Relaxed point defects in As2Se2S (C2/m)

Each is one defect in a periodic cell, named by the atoms that it adds and removes. Nearby atoms may have rearranged, and its site needn't be the most stable one. Unless it was free, the lattice is the bulk crystal's, which may come from another functional.

One interstitial Li atom (As20LiS10Se20, atomic moments summing to 0.6 μB), loosely relaxed in r2SCAN+rVV10:
51
Lattice="-0.9643 0 9.4058 6.8652 -9.181 0.0004 6.8652 9.181 0.0004" pbc="T T T"
S 4.829 -5.465 0.344
S 4.654 -1.802 0.269
S 4.943 5.46 0.331
S 11.817 0.113 0.407
S 4.812 1.717 0.358
Li 6.915 -1.793 0.828
As 2.664 1.834 1.114
As 9.693 0.009 1.185
As 9.73 -3.674 1.289
As 9.577 3.782 1.287
As 2.606 -1.893 1.416
Se 6.972 -7.31 2.709
Se 7.038 -3.637 2.741
Se 6.957 3.626 2.697
Se 6.894 7.343 2.696
Se 7.001 -0.051 2.817
Se 3.392 -3.641 2.993
Se 3.331 -0.049 3.134
Se 3.483 3.637 3.106
Se 10.372 -1.868 3.155
Se 10.33 1.883 3.254
As 8.106 -5.558 4.019
As 1.08 0.011 4.033
As 8.102 -1.857 4.081
As 8.071 1.875 4.077
As 7.637 5.495 4.133
As 11.656 0.052 5.327
As 5.186 5.458 5.286
As 4.737 -5.481 5.406
As 4.704 -1.847 5.448
As 4.819 1.813 5.403
Se 2.505 1.896 6.153
Se 2.382 -1.858 6.253
Se 9.431 -0.034 6.256
Se 9.306 3.641 6.254
Se 9.39 -3.669 6.385
Se 5.809 -7.291 6.665
Se 5.815 7.326 6.742
Se 5.684 -3.642 6.825
Se 5.732 -0.041 6.781
Se 5.867 3.609 6.753
As 10.179 -1.925 7.954
As 3.024 -3.696 8.08
As 3.192 3.754 8.091
As 3.048 0.041 8.169
As 10.111 1.833 8.277
S 7.948 -5.484 9.025
S 0.929 0.127 8.981
S 7.966 1.724 9.018
S 8.023 -1.79 9.09
S 7.804 5.425 9.08

One interstitial Co atom (As20CoS10Se20, charge +3), loosely relaxed in r2SCAN+rVV10:
51
Lattice="-0.9643 0 9.4058 6.8652 -9.181 0.0004 6.8652 9.181 0.0004" pbc="T T T"
S 4.84 -5.533 0.433
S 4.841 -1.808 0.431
S 11.669 0.013 0.398
S 4.809 1.826 0.395
S 4.722 5.51 0.728
As 9.329 -3.667 0.908
As 2.704 -1.918 1.178
As 9.461 0.165 1.223
As 2.596 1.68 1.224
As 9.569 3.759 1.184
Se 6.849 3.875 2.596
Se 6.847 7.146 2.602
Se 6.921 -7.296 2.665
Se 6.911 -0.045 2.671
Se 6.947 -3.671 2.935
Co 4.923 5.509 3
Se 3.414 -3.67 3.056
Se 10.345 -1.803 3.13
Se 3.185 0.007 3.116
Se 10.049 1.83 3.115
Se 3.484 3.636 3.135
As 0.863 0.052 3.94
As 7.722 1.79 3.939
As 8.037 5.51 3.997
As 8.121 -5.391 4.178
As 8.116 -1.946 4.172
As 4.808 5.508 5.334
As 11.75 0.032 5.397
As 4.885 1.805 5.396
As 4.977 -5.522 5.473
As 4.976 -1.825 5.474
Se 9.36 -3.669 6.042
Se 2.652 -1.839 6.282
Se 9.517 3.675 6.283
Se 9.47 -0.02 6.351
Se 2.606 1.858 6.351
Se 5.895 3.705 6.59
Se 5.895 7.311 6.587
Se 5.881 -7.364 6.845
Se 5.9 -3.674 6.835
Se 5.882 0.018 6.844
As 3.225 -3.671 8.072
As 10.082 -1.634 8.217
As 3.259 -0.068 8.198
As 10.121 1.909 8.198
As 3.218 3.473 8.219
S 7.917 -1.871 8.846
S 7.919 -5.475 8.851
S 7.944 5.508 8.946
S 1.059 -0.004 8.979
S 7.921 1.843 8.978

One interstitial Co atom (As20CoS10Se20, charge +1, atomic moments summing to 1.9 μB), loosely relaxed in r2SCAN+rVV10:
51
Lattice="-0.9643 0 9.4058 6.8652 -9.181 0.0004 6.8652 9.181 0.0004" pbc="T T T"
S 5.13 5.478 0.108
S 4.897 -5.444 0.4
S 4.827 -1.723 0.37
S 11.697 -0.093 0.396
S 4.765 1.867 0.438
As 9.505 0.035 1.032
Co 10.532 -2.278 1.141
As 2.64 -1.932 1.21
As 9.609 3.649 1.209
As 2.664 1.647 1.263
As 9.122 -4.04 1.537
Se 6.913 3.655 2.456
Se 6.898 7.271 2.521
Se 6.997 -3.591 2.576
Se 6.914 0.043 2.615
Se 6.969 -7.467 2.881
Se 3.312 -3.632 3.062
Se 3.362 -0.068 3.055
Se 10.215 1.932 3.101
Se 3.361 3.59 3.172
Se 10.195 -1.704 3.411
As 7.84 5.444 3.84
As 7.902 1.883 3.878
As 7.848 -1.768 4.015
As 1.086 -0.189 3.994
As 8.176 -5.918 4.402
As 11.724 0.098 5.314
As 4.791 1.874 5.344
As 4.696 5.577 5.346
As 4.956 -5.405 5.43
As 4.888 -1.799 5.448
Se 2.408 1.765 6.032
Se 9.46 0.191 6.196
Se 9.3 -3.598 6.254
Se 2.594 -1.853 6.28
Se 9.513 3.721 6.31
Se 5.783 7.399 6.639
Se 5.9 -7.242 6.722
Se 5.785 0.096 6.737
Se 5.895 -3.594 6.816
Se 5.62 3.673 6.783
As 10.034 -1.697 7.968
As 3.225 -3.685 8.147
As 10.12 1.962 8.086
As 3.167 -0.085 8.255
As 3.175 3.857 8.309
S 7.917 -1.654 8.882
S 7.977 1.975 8.888
S 7.948 5.53 8.928
S 1 0.032 8.991
S 7.728 -5.379 9.199

One interstitial Co atom (As20CoS10Se20, charge -1), loosely relaxed in r2SCAN+rVV10:
51
Lattice="-0.9643 0 9.4058 6.8652 -9.181 0.0004 6.8652 9.181 0.0004" pbc="T T T"
S 4.849 1.824 0.348
S 4.951 5.63 0.305
S 4.946 -5.484 0.373
S 4.889 -1.763 0.384
S 11.725 -0.052 0.384
As 2.713 -1.79 1.135
As 9.756 -3.787 1.213
As 9.387 -0.012 1.159
As 2.775 1.935 1.395
As 9.744 3.682 1.409
Se 6.957 0.24 2.406
Se 7.103 3.807 2.535
Se 6.968 -7.374 2.643
Se 6.877 -3.754 2.558
Se 7.001 7.378 2.627
Se 3.649 3.733 2.941
Se 10.297 1.829 3.147
Se 3.474 -3.635 3.192
Se 3.392 0.105 3.172
Se 10.057 -1.945 3.301
As 7.905 1.85 3.846
Co 8.907 -4.096 4.001
As 1.082 0.028 3.981
As 7.997 5.56 3.962
As 7.788 -2.107 4.144
As 7.233 -5.485 4.278
As 4.716 -5.496 5.378
As 4.785 -1.802 5.394
As 11.688 -0.028 5.432
As 4.847 1.857 5.416
As 5.014 5.521 5.509
Se 9.529 -3.738 6.176
Se 2.544 -1.838 6.246
Se 9.417 0.074 6.222
Se 2.514 1.853 6.275
Se 9.287 3.668 6.446
Se 5.766 -7.334 6.732
Se 5.789 -3.682 6.697
Se 5.822 0.047 6.734
Se 5.879 3.619 6.829
Se 5.881 7.377 6.858
As 10.018 1.82 8.117
As 3.162 3.532 8.058
As 3.21 -3.738 8.179
As 3.194 -0.029 8.204
As 10.111 -1.722 8.304
S 7.948 -5.482 8.967
S 7.901 -1.701 8.972
S 1.052 -0.103 9.01
S 7.913 1.818 9.116
S 7.976 5.524 9.098

One interstitial Co atom (As20CoS10Se20, charge -3), loosely relaxed in r2SCAN+rVV10:
51
Lattice="-0.9643 0 9.4058 6.8652 -9.181 0.0004 6.8652 9.181 0.0004" pbc="T T T"
S 11.948 -0.034 0.067
S 4.999 -5.575 0.283
S 4.87 1.936 0.318
S 4.811 5.415 0.416
S 5.134 -1.755 0.547
As 9.709 3.65 0.994
As 9.544 -3.831 1.186
As 2.786 1.682 1.311
As 2.977 -1.707 1.449
As 9.192 -0.351 1.421
Co 7.036 -1.076 1.502
Se 6.928 -4.131 2.553
Se 6.908 7.26 2.568
Se 6.914 -7.453 2.669
Se 6.451 0.635 2.838
Se 7.138 3.769 2.779
Se 3.373 0.066 3.072
Se 10.012 -1.917 3.245
Se 3.426 3.552 3.198
Se 3.516 -3.553 3.296
Se 10.492 1.837 3.288
As 7.555 -1.986 3.526
As 8.053 5.627 4.03
As 8.033 -5.707 4.057
As 8.169 1.92 4.07
As 0.402 -0.129 4.17
As 11.768 0.024 5.079
As 4.781 -5.557 5.157
As 4.747 5.407 5.333
As 4.846 -1.817 5.419
As 4.836 1.846 5.534
Se 9.365 -3.706 6.106
Se 9.486 3.761 6.224
Se 2.54 1.751 6.344
Se 2.598 -1.817 6.412
Se 5.8 -7.396 6.52
Se 9.118 -0.06 6.465
Se 5.929 -3.621 6.58
Se 5.64 7.327 6.735
Se 5.82 3.731 6.79
Se 5.814 0.043 6.865
As 3.386 -3.793 8.046
As 10.247 -1.583 7.96
As 10.057 1.64 8.076
As 3.138 3.77 8.146
As 3.319 0.047 8.186
S 7.853 -5.372 8.916
S 8.138 5.417 8.941
S 7.965 1.939 9.013
S 1.163 -0.079 9.103
S 7.518 -1.92 9.371

One interstitial Co atom (As20CoS10Se20, charge -2, atomic moments summing to 0.9 μB), relaxed in r2SCAN+rVV10:
51
Lattice="-0.9643 0 9.4058 6.8652 -9.181 0.0004 6.8652 9.181 0.0004" pbc="T T T"
S 5.053 5.489 0.162
S 4.947 -5.541 0.285
S 4.912 -1.683 0.329
S 4.844 1.971 0.303
S 11.841 -0.153 0.384
As 2.799 -1.77 1.229
As 9.71 3.587 1.225
As 9.698 -0.157 1.314
As 2.704 2.09 1.306
As 9.89 -3.633 1.402
Se 6.736 -3.652 2.518
Se 7.059 0.002 2.608
Se 7.135 3.643 2.628
Se 6.987 -7.324 2.703
Se 7.102 7.332 2.677
Se 10.383 -1.962 3.134
Se 3.521 3.802 3.07
Se 3.54 -3.672 3.229
Se 3.48 0.071 3.198
Se 10.406 1.785 3.173
Co 8.726 -3.7 3.81
As 1.209 0.019 4.029
As 8.095 1.783 3.97
As 8.096 5.488 3.997
As 7.195 -1.979 4.16
As 7.363 -5.543 4.351
As 4.972 -5.503 5.216
As 4.649 -1.818 5.324
As 11.669 -0.018 5.404
As 4.714 1.85 5.427
As 4.96 5.494 5.477
Se 9.476 -3.609 6.077
Se 9.368 0.021 6.212
Se 2.411 1.849 6.195
Se 2.393 -1.858 6.339
Se 9.202 3.681 6.44
Se 5.769 -3.654 6.638
Se 5.8 -7.37 6.696
Se 5.719 0.003 6.715
Se 5.846 7.368 6.804
Se 5.721 3.619 6.881
As 9.98 1.913 7.998
As 3.156 -3.77 8.075
As 3.133 3.65 8.141
As 10.132 -1.76 8.242
As 3.107 -0.037 8.179
S 7.859 -5.552 9.079
S 7.979 -1.73 9.059
S 1.012 -0.102 9.114
S 7.952 1.867 9.125
S 7.975 5.504 9.156

One interstitial Co atom (As20CoS10Se20, atomic moments summing to 1.1 μB), loosely relaxed in r2SCAN+rVV10:
51
Lattice="-0.9643 0 9.4058 6.8652 -9.181 0.0004 6.8652 9.181 0.0004" pbc="T T T"
S 4.911 -5.478 0.393
S 4.881 -1.834 0.388
S 11.759 -0.107 0.363
S 4.906 1.903 0.376
S 4.706 5.564 0.464
As 9.383 -3.69 0.919
As 2.708 -1.792 1.107
As 9.649 0.036 1.332
As 9.656 3.7 1.27
As 2.927 1.95 1.591
Se 6.973 -7.409 2.506
Se 7.034 0.01 2.606
Se 7.02 3.653 2.578
Se 6.959 7.363 2.611
Se 6.537 -3.729 2.747
Se 3.432 0.017 3.148
Se 10.326 1.814 3.081
Se 3.661 3.684 3.186
Co 8.868 -3.773 3.267
Se 3.367 -3.683 3.28
Se 10.324 -1.768 3.299
As 1.051 0.019 3.923
As 7.984 1.833 3.92
As 7.431 -5.505 4.022
As 7.922 5.499 3.972
As 8.056 -1.734 4.151
As 4.901 -1.829 5.423
As 4.783 1.848 5.416
As 4.887 5.509 5.426
As 4.848 -5.532 5.49
As 11.677 -0.01 5.521
Se 9.42 -3.715 6.042
Se 2.609 -1.825 6.27
Se 9.368 0.062 6.371
Se 2.486 1.83 6.377
Se 9.395 3.649 6.363
Se 5.883 -3.684 6.749
Se 5.821 0.035 6.772
Se 5.796 3.632 6.779
Se 5.813 -7.364 6.873
Se 5.791 7.345 6.853
As 3.151 -0.04 8.123
As 10.031 1.874 8.138
As 3.288 -3.681 8.21
As 10.081 -1.797 8.217
As 3.191 3.552 8.18
S 7.881 -5.486 8.98
S 7.867 -1.859 8.991
S 1.062 -0.092 9.025
S 7.991 5.504 9.024
S 7.935 1.86 9.095

One interstitial Co atom (As20CoS10Se20, charge +2, atomic moments summing to 2.7 μB), loosely relaxed in r2SCAN+rVV10:
51
Lattice="-0.9643 0 9.4058 6.8652 -9.181 0.0004 6.8652 9.181 0.0004" pbc="T T T"
S 4.878 -5.503 0.422
S 4.882 -1.836 0.423
S 11.682 0.015 0.423
S 4.82 1.827 0.421
S 4.777 5.511 0.535
As 9.399 -3.674 0.88
As 2.743 -1.896 1.194
As 9.603 3.737 1.191
As 9.558 0.124 1.266
As 2.693 1.716 1.254
Se 6.877 -7.317 2.647
Se 6.908 3.784 2.591
Se 6.909 7.242 2.585
Se 6.874 -3.667 2.697
Se 6.877 -0.025 2.659
Co 4.844 5.504 2.866
Se 3.406 -3.67 3.106
Se 3.235 -0.008 3.136
Se 10.1 1.85 3.141
Se 10.203 -1.739 3.214
Se 3.336 3.576 3.217
As 0.924 0.01 3.938
As 7.79 1.832 3.944
As 7.89 -5.467 4.012
As 7.896 -1.875 4.021
As 8.019 5.514 3.972
As 11.751 0.023 5.43
As 4.89 1.815 5.431
As 4.958 -5.509 5.492
As 4.959 -1.837 5.491
As 4.842 5.508 5.456
Se 9.449 -3.669 6.234
Se 2.642 -1.829 6.293
Se 9.448 0.02 6.339
Se 2.586 1.816 6.338
Se 9.506 3.67 6.292
Se 5.885 3.658 6.714
Se 5.883 7.36 6.71
Se 5.897 -7.365 6.824
Se 5.913 -3.673 6.827
Se 5.899 0.02 6.825
As 3.242 -3.674 8.102
As 10.067 -1.708 8.119
As 3.206 3.542 8.116
As 3.271 -0.056 8.213
As 10.13 1.89 8.215
S 7.913 -5.496 8.877
S 7.911 -1.85 8.882
S 1.1 -0.029 9.001
S 7.962 1.868 9.003
S 7.961 5.509 8.951

One interstitial Fe atom (As20FeS10Se20, charge +2, atomic moments summing to 3.7 μB), loosely relaxed in r2SCAN+rVV10:
51
Lattice="-0.9643 0 9.4058 6.8652 -9.181 0.0004 6.8652 9.181 0.0004" pbc="T T T"
S 4.875 -5.508 0.41
S 4.877 -1.833 0.411
S 11.681 0.015 0.412
S 4.819 1.826 0.41
S 4.759 5.511 0.467
As 9.381 -3.67 0.861
As 2.739 -1.895 1.188
As 9.601 3.735 1.186
As 9.556 0.136 1.273
As 2.692 1.703 1.268
Se 6.923 3.802 2.614
Se 6.925 7.223 2.614
Se 6.892 -7.312 2.661
Se 6.888 -3.672 2.735
Se 6.89 -0.03 2.665
Fe 4.855 5.507 2.845
Se 3.438 -3.671 3.098
Se 3.247 -0.013 3.133
Se 10.11 1.852 3.136
Se 10.224 -1.711 3.202
Se 3.36 3.547 3.205
As 0.934 0.014 3.947
As 7.797 1.827 3.948
As 7.924 -5.47 4.031
As 7.925 -1.873 4.031
As 8.068 5.512 4.005
As 11.75 0.027 5.434
As 4.887 1.811 5.435
As 4.954 -5.513 5.475
As 4.956 -1.832 5.475
As 4.839 5.51 5.489
Se 9.435 -3.67 6.225
Se 2.641 -1.83 6.283
Se 9.435 0.03 6.322
Se 2.573 1.808 6.323
Se 9.505 3.669 6.282
Se 5.865 3.652 6.743
Se 5.863 7.368 6.743
Se 5.883 -7.36 6.831
Se 5.898 -3.673 6.819
Se 5.886 0.016 6.831
As 3.228 -3.673 8.086
As 10.05 -1.691 8.114
As 3.188 3.529 8.115
As 3.263 -0.054 8.214
As 10.124 1.891 8.216
S 7.898 -5.503 8.883
S 7.895 -1.842 8.884
S 7.954 5.508 8.944
S 1.092 -0.038 9.004
S 7.953 1.877 9.005

One interstitial Fe atom (As20FeS10Se20, charge +4, atomic moments summing to 3.8 μB), relaxed in r2SCAN+rVV10:
51
Lattice="-0.9643 0 9.4058 6.8652 -9.181 0.0004 6.8652 9.181 0.0004" pbc="T T T"
S 5.07 -5.386 0.183
S 5.076 -1.976 0.182
S 11.714 0.01 0.299
S 4.848 1.817 0.305
S 4.868 5.504 0.301
As 2.808 -1.923 1.188
As 9.677 3.748 1.191
As 9.572 0.122 1.259
As 2.705 1.703 1.26
As 9.653 -3.679 1.401
Se 7.122 3.673 2.327
Se 7.128 7.33 2.318
Se 7.012 -7.406 2.53
Se 7.016 0.044 2.529
Se 7.005 -3.68 2.599
Se 3.368 -3.677 3.102
Se 3.394 0.01 3.088
Se 10.261 1.814 3.091
Se 10.261 -1.785 3.176
Se 3.391 3.598 3.168
As 7.907 5.501 3.796
As 7.989 -5.619 3.919
As 7.993 -1.741 3.921
As 1.086 -0.075 3.86
As 7.952 1.895 3.862
As 4.79 -5.609 5.447
As 4.794 -1.75 5.453
As 11.674 -0.064 5.49
As 4.81 1.888 5.494
As 4.835 5.501 5.549
Se 2.522 -1.783 6.21
Se 9.383 3.613 6.203
Se 9.387 -3.683 6.263
Se 9.372 0.02 6.273
Se 2.509 1.8 6.279
Se 5.76 -7.4 6.83
Se 5.778 -3.679 6.78
Se 5.762 0.044 6.833
Se 5.625 3.673 7.034
Se 5.628 7.329 7.023
As 3.116 -3.681 7.958
As 3.208 0.117 8.107
As 10.073 1.7 8.106
As 9.97 -1.921 8.169
As 3.109 3.741 8.172
S 1.067 0.01 9.06
S 7.931 1.801 9.065
S 7.908 5.5 9.052
S 7.689 -5.371 9.205
S 7.697 -1.983 9.204
Fe 5.9 -3.678 9.396

One interstitial Fe atom (As20FeS10Se20, atomic moments summing to 2.1 μB), loosely relaxed in r2SCAN+rVV10:
51
Lattice="-0.9643 0 9.4058 6.8652 -9.181 0.0004 6.8652 9.181 0.0004" pbc="T T T"
S 4.851 1.932 0.249
S 4.946 -1.837 0.319
S 11.595 -0.044 0.339
S 4.894 5.402 0.304
S 4.821 -5.497 0.384
As 2.626 1.738 1.048
As 9.484 3.687 1.136
As 9.755 -4.086 1.248
As 9.323 0.092 1.28
As 2.857 -1.879 1.355
Fe 8.779 -2.084 2.273
Se 6.886 0.088 2.447
Se 6.921 3.762 2.534
Se 7.128 7.35 2.499
Se 6.995 -7.453 2.562
Se 6.922 -3.757 2.779
Se 3.408 -3.656 3.13
Se 3.481 0.012 3.075
Se 3.407 3.547 3.126
Se 10.857 -1.768 3.16
Se 10.114 1.878 3.158
As 1.189 -0.042 3.922
As 7.795 1.834 3.851
As 7.941 5.509 3.906
As 7.994 -5.678 3.987
As 7.795 -2.136 4.396
As 4.474 5.846 5.037
As 11.551 0.141 5.447
As 4.924 -5.499 5.492
As 4.908 -1.857 5.453
As 4.953 1.828 5.519
Se 9.101 -3.577 5.954
Se 2.622 1.775 6.153
Se 9.484 3.707 6.222
Se 2.545 -1.85 6.306
Se 9.241 0.093 6.322
Se 5.587 7.403 6.616
Se 5.815 -7.297 6.876
Se 5.814 -3.658 6.884
Se 5.813 -0.076 6.864
Se 5.667 3.594 7.005
As 3.162 -0.107 8.044
As 3.432 3.567 8.107
As 3.191 -3.658 8.192
As 9.995 1.956 8.16
As 9.844 -1.597 8.26
S 1.024 0.012 8.939
S 7.849 2.084 8.909
S 7.911 5.562 9.035
S 7.744 -5.482 9.213
S 7.659 -1.696 9.223

One interstitial Fe atom (As20FeS10Se20, charge -2, atomic moments summing to 2 μB), loosely relaxed in r2SCAN+rVV10:
51
Lattice="-0.9643 0 9.4058 6.8652 -9.181 0.0004 6.8652 9.181 0.0004" pbc="T T T"
S 11.781 0.099 0.304
S 4.805 -5.458 0.365
S 4.74 -1.768 0.395
S 4.718 1.806 0.442
S 4.892 5.485 0.46
As 9.6 0.094 0.923
As 2.517 1.784 1.041
As 9.6 -3.67 1.186
As 2.719 -1.94 1.381
As 9.591 3.768 1.38
Se 6.796 -7.287 2.638
Se 6.918 -3.526 2.659
Se 6.982 -0.039 2.71
Se 6.826 3.611 2.705
Se 6.793 7.442 2.713
Se 3.206 3.666 2.909
Se 3.351 -3.657 2.998
Se 10.298 -1.824 3.065
Se 3.272 0.055 3.1
Se 10.195 1.892 3.11
As 7.845 -5.437 3.881
As 8.031 -1.821 4.044
As 1.04 0.164 3.998
As 7.933 1.852 3.987
As 7.307 5.593 4.188
Fe 5.235 6.72 4.512
As 4.597 4.601 5.248
As 11.994 -0.112 5.403
As 4.948 -5.435 5.509
As 4.891 -1.761 5.495
As 5.04 1.886 5.642
Se 2.531 -1.783 6.213
Se 9.667 -0.033 6.198
Se 9.458 -3.723 6.335
Se 2.678 1.905 6.256
Se 9.43 3.726 6.258
Se 6.063 7.411 6.732
Se 5.801 -3.562 6.833
Se 5.917 -7.018 6.94
Se 5.885 -0.103 6.938
Se 5.98 3.59 7.092
As 10.224 -1.823 7.991
As 3.067 -0.04 8.096
As 10.177 1.915 8.068
As 3.099 -3.678 8.164
As 3.276 3.661 8.288
S 8.073 -1.784 8.786
S 0.931 0.095 8.825
S 7.944 -5.438 8.95
S 7.966 1.763 8.865
S 7.873 5.523 9.019

One interstitial Fe atom (As20FeS10Se20, charge -4, atomic moments summing to 3.4 μB), relaxed in r2SCAN+rVV10:
51
Lattice="-0.9643 0 9.4058 6.8652 -9.181 0.0004 6.8652 9.181 0.0004" pbc="T T T"
S 4.934 -5.506 0.309
S 4.906 -1.896 0.282
S 11.684 -0.028 0.364
S 4.805 1.882 0.401
S 4.815 5.615 0.446
As 2.755 -1.953 0.855
As 9.548 0.07 1.247
As 9.663 3.564 1.263
As 9.607 -3.715 1.355
As 2.779 1.923 1.485
Se 6.831 -7.622 2.575
Se 6.914 -3.302 2.633
Se 6.868 0.164 2.631
Se 6.93 3.836 2.738
Se 7.022 7.192 2.827
Se 10.276 1.89 2.882
Se 3.395 0.027 3.098
Se 3.271 3.693 3.101
Se 3.58 -3.676 3.203
Se 10.24 -1.689 3.218
As 7.932 -1.632 3.979
As 1.125 -0.073 3.969
As 8.158 5.442 4.136
As 7.332 -6.003 4.249
As 7.419 1.945 4.18
Fe 5.562 -4.376 4.368
As 4.753 -6.46 5.216
As 5.132 1.975 5.213
As 5.094 -1.594 5.431
As 4.872 5.578 5.473
As 11.853 0.068 5.714
Se 2.763 -1.758 6.148
Se 9.409 -3.682 6.197
Se 9.515 3.591 6.244
Se 9.509 0.046 6.275
Se 6.045 -3.449 6.548
Se 2.26 1.875 6.511
Se 5.902 0.309 6.805
Se 5.831 3.728 6.753
Se 5.893 7.188 6.946
Se 5.814 -7.46 7.328
As 3.408 -3.714 7.954
As 3.134 0.163 8.056
As 3.026 3.601 8.105
As 9.959 -1.893 8.195
As 10.146 1.803 8.215
S 8.1 5.53 8.648
S 7.852 -1.762 8.925
S 1.041 -0.169 8.993
S 7.854 -5.37 9.144
S 7.893 1.91 9.093

One interstitial Fe atom (As20FeS10Se20, charge -3, atomic moments summing to 1.2 μB), relaxed in r2SCAN+rVV10:
51
Lattice="-0.9643 0 9.4058 6.8652 -9.181 0.0004 6.8652 9.181 0.0004" pbc="T T T"
S 11.828 0.084 0.259
S 4.814 -5.464 0.388
S 4.75 -1.758 0.419
S 4.719 1.806 0.449
S 4.883 5.473 0.476
As 9.654 0.091 0.935
As 2.508 1.803 0.988
As 9.613 -3.656 1.229
As 2.737 -1.923 1.431
As 9.587 3.771 1.39
Se 6.779 -7.27 2.561
Se 6.802 3.528 2.64
Se 6.906 -3.537 2.653
Se 7.003 -0.078 2.696
Se 6.754 7.452 2.724
Se 3.165 3.655 2.941
Se 3.354 -3.659 3.028
Se 10.323 -1.915 3.079
Se 3.243 0.051 3.137
Se 10.208 1.895 3.131
As 7.791 -5.454 3.877
As 8.048 -1.854 4.036
As 0.983 0.205 3.96
As 7.915 1.842 3.956
As 7.216 5.578 4.18
Fe 5.255 6.692 4.587
As 4.569 4.635 5.198
As 11.956 -0.175 5.313
As 4.949 -5.419 5.535
As 4.91 -1.728 5.492
As 5.072 1.963 5.65
Se 2.545 -1.78 6.247
Se 9.651 -0.029 6.166
Se 2.721 1.901 6.243
Se 9.42 -3.749 6.339
Se 9.437 3.74 6.273
Se 6.05 7.412 6.721
Se 5.814 -3.525 6.844
Se 5.9 -0.084 6.942
Se 5.898 -6.991 6.972
Se 5.997 3.623 7.145
As 10.206 -1.815 7.937
As 3.092 -0.014 8.071
As 10.221 1.938 8.071
As 3.099 -3.653 8.189
As 3.307 3.658 8.291
S 8.081 -1.768 8.793
S 0.948 0.102 8.801
S 7.952 -5.492 8.924
S 7.986 1.754 8.896
S 7.878 5.528 9.034

One interstitial Fe atom (As20FeS10Se20, charge -1, atomic moments summing to 2.9 μB), loosely relaxed in r2SCAN+rVV10:
51
Lattice="-0.9643 0 9.4058 6.8652 -9.181 0.0004 6.8652 9.181 0.0004" pbc="T T T"
S 4.979 -1.838 0.212
S 4.843 -5.609 0.316
S 4.851 1.936 0.314
S 11.512 -0.056 0.432
S 4.66 5.57 0.427
As 2.626 1.719 1.077
As 9.484 3.793 1.073
As 9.344 -3.821 1.345
As 2.863 -1.837 1.267
As 9.338 0.153 1.343
Se 7.191 7.345 2.43
Se 6.969 -7.464 2.491
Se 6.962 3.789 2.496
Se 6.893 -3.706 2.651
Fe 8.692 -1.834 2.679
Se 6.882 0.025 2.665
Se 3.49 -3.694 3.035
Se 3.491 0.017 3.037
Se 10.13 1.862 3.088
Se 3.272 3.644 3.096
Se 10.901 -1.838 3.188
As 7.843 -5.553 3.907
As 1.184 -0.014 3.855
As 7.836 1.877 3.907
As 8.047 5.522 3.854
As 8.157 -1.836 5.003
As 11.404 -0.059 5.22
As 4.538 5.566 5.216
As 5.665 -1.837 5.437
As 4.938 -5.519 5.468
As 4.937 1.845 5.464
Se 9.087 -3.761 6.178
Se 9.084 0.088 6.181
Se 2.604 1.799 6.176
Se 9.469 3.708 6.169
Se 2.553 -1.837 6.293
Se 5.59 7.346 6.531
Se 5.747 -7.396 6.72
Se 5.745 3.719 6.721
Se 5.886 -3.732 6.962
Se 5.883 0.057 6.963
As 3.166 -3.518 7.976
As 3.165 -0.155 7.976
As 9.977 2.021 8.213
As 3.117 3.487 8.215
As 9.851 -1.84 8.495
S 7.806 -5.791 8.871
S 7.801 2.121 8.862
S 1.043 -0.076 9.007
S 7.907 5.588 9.002
S 7.669 -1.847 9.198

One interstitial Fe atom (As20FeS10Se20, charge +1, atomic moments summing to 3 μB), loosely relaxed in r2SCAN+rVV10:
51
Lattice="-0.9643 0 9.4058 6.8652 -9.181 0.0004 6.8652 9.181 0.0004" pbc="T T T"
S 4.893 -5.523 0.39
S 4.898 -1.818 0.391
S 11.658 -0.011 0.428
S 4.797 1.851 0.428
S 4.739 5.512 0.541
As 9.395 -3.672 1.045
As 2.764 -1.86 1.178
As 9.512 0.063 1.229
As 2.649 1.777 1.227
As 9.624 3.701 1.177
Se 6.926 3.8 2.571
Se 6.931 7.226 2.569
Se 6.864 -7.325 2.664
Se 6.831 -3.672 2.743
Se 6.862 -0.017 2.668
Se 3.442 -3.672 3.094
Se 10.133 -1.807 3.069
Se 3.239 0.021 3.13
Se 10.099 1.817 3.13
Se 3.269 3.645 3.068
Fe 5.037 5.51 3.078
As 0.937 -0.002 3.938
As 7.798 1.842 3.94
As 7.875 -5.483 4.038
As 7.874 -1.862 4.04
As 8.07 5.512 3.972
As 4.938 -5.52 5.464
As 4.938 -1.824 5.466
As 11.776 -0.007 5.467
As 4.913 1.845 5.468
As 4.863 5.509 5.479
Se 9.451 -3.67 6.225
Se 2.635 -1.823 6.283
Se 9.467 -0.002 6.299
Se 2.606 1.84 6.3
Se 9.5 3.662 6.282
Se 5.898 -7.363 6.807
Se 5.918 -3.673 6.779
Se 5.901 0.019 6.808
Se 5.898 3.669 6.786
Se 5.895 7.35 6.785
As 3.248 -3.672 8.098
As 10.059 -1.765 8.175
As 3.247 -0.02 8.178
As 10.107 1.856 8.178
As 3.197 3.602 8.175
S 7.899 -5.515 8.901
S 7.897 -1.833 8.901
S 1.09 -0.048 8.966
S 7.951 1.886 8.965
S 7.981 5.509 8.951
